Relaxed structures: P63/mmc BN(0001) on Fm-3m GeTe(100)

10 cells of BN(0001) on 3 of GeTe(100), with [1-100] along [011]; the film is strained by +0.8% and −3.0% in the plane and −0.2% along its normal. The learned potential PET-MAD placed the film on the substrate, for up to three pairs of terminations. DFT then relaxed up to 6 Å on each side of the interface, with the rest of the substrate held and the rest of the film rigid, and the same atoms of each slab alone.

The strained slab of P63/mmc BN(0001) alone (60 B and 60 N atoms), relaxed in r2SCAN+rVV10:
120
Lattice="4.2036 0 0 0 12.6107 0 0 0 30.24" pbc="T T F"
B 0.851 0.292 6.865
N 3.64 0.292 6.867
N 1.538 1.553 6.867
B 2.952 1.553 6.865
B 0.851 2.814 6.866
N 3.64 2.814 6.867
N 1.538 4.075 6.867
B 2.952 4.075 6.865
B 0.851 5.336 6.865
N 3.64 5.336 6.867
N 1.538 6.597 6.867
B 2.952 6.597 6.866
B 0.851 7.858 6.865
N 3.64 7.858 6.867
N 1.538 9.119 6.867
B 2.953 9.12 6.865
B 0.851 10.381 6.866
N 3.64 10.381 6.867
N 1.539 11.641 6.867
B 2.953 11.642 6.865
N 0.872 0.307 10.175
B 3.662 0.307 10.175
B 1.56 1.568 10.175
N 2.974 1.568 10.175
N 0.872 2.829 10.175
B 3.662 2.829 10.175
B 1.56 4.09 10.175
N 2.974 4.09 10.175
N 0.873 5.351 10.175
B 3.663 5.351 10.175
B 1.56 6.612 10.175
N 2.975 6.612 10.175
N 0.873 7.873 10.175
B 3.662 7.873 10.175
B 1.56 9.135 10.175
N 2.974 9.134 10.175
N 0.872 10.396 10.175
B 3.662 10.395 10.175
B 1.56 11.657 10.175
N 2.974 11.656 10.175
B 0.862 0.312 13.507
N 3.652 0.311 13.507
N 1.55 1.572 13.507
B 2.964 1.573 13.507
B 0.862 2.834 13.507
N 3.652 2.833 13.507
N 1.55 4.095 13.507
B 2.964 4.095 13.507
B 0.862 5.356 13.507
N 3.652 5.356 13.507
N 1.55 6.617 13.507
B 2.964 6.617 13.507
B 0.862 7.878 13.507
N 3.652 7.878 13.507
N 1.55 9.139 13.507
B 2.964 9.139 13.507
B 0.862 10.4 13.507
N 3.652 10.4 13.507
N 1.55 11.661 13.507
B 2.964 11.661 13.507
N 0.864 0.313 16.736
B 3.653 0.313 16.736
B 1.551 1.574 16.736
N 2.965 1.574 16.736
N 0.864 2.835 16.736
B 3.653 2.835 16.736
B 1.551 4.096 16.736
N 2.965 4.096 16.736
N 0.864 5.357 16.736
B 3.653 5.357 16.736
B 1.551 6.618 16.736
N 2.965 6.618 16.736
N 0.864 7.879 16.736
B 3.653 7.879 16.736
B 1.551 9.14 16.736
N 2.965 9.14 16.736
N 0.864 10.401 16.736
B 3.653 10.401 16.736
B 1.551 11.662 16.736
N 2.965 11.662 16.736
B 0.847 0.297 20.061
N 3.636 0.297 20.061
N 1.534 1.558 20.061
B 2.949 1.558 20.061
B 0.847 2.82 20.061
N 3.636 2.82 20.061
N 1.534 4.08 20.061
B 2.949 4.081 20.061
B 0.847 5.342 20.061
N 3.636 5.342 20.061
N 1.534 6.603 20.061
B 2.949 6.603 20.061
B 0.847 7.864 20.061
N 3.636 7.864 20.061
N 1.534 9.125 20.061
B 2.949 9.125 20.061
B 0.847 10.386 20.061
N 3.636 10.386 20.061
N 1.534 11.647 20.061
B 2.949 11.647 20.061
N 0.888 0.312 23.374
B 3.678 0.312 23.375
B 1.576 1.573 23.375
N 2.99 1.573 23.374
N 0.888 2.834 23.374
B 3.678 2.834 23.375
B 1.576 4.095 23.375
N 2.99 4.095 23.374
N 0.888 5.356 23.374
B 3.678 5.356 23.375
B 1.576 6.617 23.375
N 2.99 6.617 23.374
N 0.888 7.878 23.374
B 3.678 7.878 23.375
B 1.576 9.139 23.375
N 2.99 9.139 23.374
N 0.888 10.4 23.374
B 3.678 10.4 23.375
B 1.576 11.662 23.375
N 2.99 11.661 23.374
